Relaxed crystal structures

BaMg2Ag9 (I41/amd), relaxed in r2SCAN:
{"group": "I4_1/amd", "origin": 2, "cell": {"a": 11.413, "c": 7.51}, "sites": [["Ba", "4a", 0, 0.75, 0.125], ["Mg", "8d", 0, 0, 0.5], ["Ag", "4b", 0, 0.25, 0.375], ["Ag", "32i", 0.1229, 0.0429, 0.1846]]}

Mg2Ag5Al (Pbam), relaxed in r2SCAN:
{"group": "Pbam", "cell": {"a": 5.657, "b": 11.169, "c": 4.35}, "sites": [["Mg", "4g", 0.186, 0.1346, 0], ["Ag", "2b", 0, 0, 0.5], ["Ag", "4g", 0.1879, 0.3893, 0], ["Ag", "4h", 0.073, 0.7441, 0.5], ["Al", "2d", 0, 0.5, 0.5]]}

Mg2Ag5Al (P4/mmm), relaxed in r2SCAN:
{"group": "P4/mmm", "cell": {"a": 4.589, "c": 6.523}, "sites": [["Al", "1a", 0, 0, 0], ["Ag", "1d", 0.5, 0.5, 0.5], ["Mg", "1c", 0.5, 0.5, 0], ["Mg", "1b", 0, 0, 0.5], ["Ag", "4i", 0, 0.5, 0.2399]]}

Mg2Ag5Sn (Pbam), relaxed in r2SCAN:
{"group": "Pbam", "cell": {"a": 5.902, "b": 11.774, "c": 4.236}, "sites": [["Mg", "4g", 0.2345, 0.1312, 0], ["Ag", "2b", 0, 0, 0.5], ["Ag", "4g", 0.2468, 0.8733, 0], ["Ag", "4h", 0.0072, 0.7489, 0.5], ["Sn", "2d", 0, 0.5, 0.5]]}

Mg2Ag5Sn (P4/mmm), relaxed in r2SCAN:
{"group": "P4/mmm", "cell": {"a": 4.275, "c": 8.031}, "sites": [["Sn", "1a", 0, 0, 0], ["Ag", "1d", 0.5, 0.5, 0.5], ["Mg", "1c", 0.5, 0.5, 0], ["Mg", "1b", 0, 0, 0.5], ["Ag", "4i", 0, 0.5, 0.2568]]}

TbMgAg (P-62m), relaxed in r2SCAN:
{"group": "P-62m", "cell": {"a": 7.631, "c": 4.184}, "sites": [["Tb", "3f", 0.4144, 0, 0], ["Mg", "3g", 0.7568, 0, 0.5], ["Ag", "1a", 0, 0, 0], ["Ag", "2d", "1/3", "2/3", 0.5]]}

Mg3Ag6Ga (P21/m), relaxed in r2SCAN:
{"group": "P2_1/m", "cell": {"a": 7.833, "b": 4.731, "c": 10.078, "beta": 110.04}, "sites": [["Mg", "2e", 0.0511, 0.25, 0.3872], ["Mg", "2e", 0.2678, 0.25, 0.9895], ["Mg", "2e", 0.8545, 0.25, 0.7841], ["Ag", "2e", 0.1578, 0.25, 0.6833], ["Ag", "2e", 0.3653, 0.25, 0.2915], ["Ag", "2e", 0.5526, 0.25, 0.8698], ["Ag", "2e", 0.6635, 0.25, 0.1718], ["Ag", "2e", 0.7487, 0.25, 0.4808], ["Ag", "2e", 0.9686, 0.25, 0.0839], ["Ga", "2e", 0.4513, 0.25, 0.5854]]}

Mg3Ag6Ga (P4mm), relaxed in r2SCAN:
{"group": "P4mm", "cell": {"a": 3.338, "c": 15.807}, "sites": [["Ag", "1a", 0, 0, 0], ["Ag", "1a", 0, 0, 0.1936], ["Ag", "1a", 0, 0, 0.3931], ["Ag", "1a", 0, 0, 0.5938], ["Ag", "1a", 0, 0, 0.7963], ["Ga", "1b", 0.5, 0.5, 0.097], ["Mg", "1b", 0.5, 0.5, 0.2961], ["Ag", "1b", 0.5, 0.5, 0.4937], ["Mg", "1b", 0.5, 0.5, 0.6924], ["Mg", "1b", 0.5, 0.5, 0.898]]}
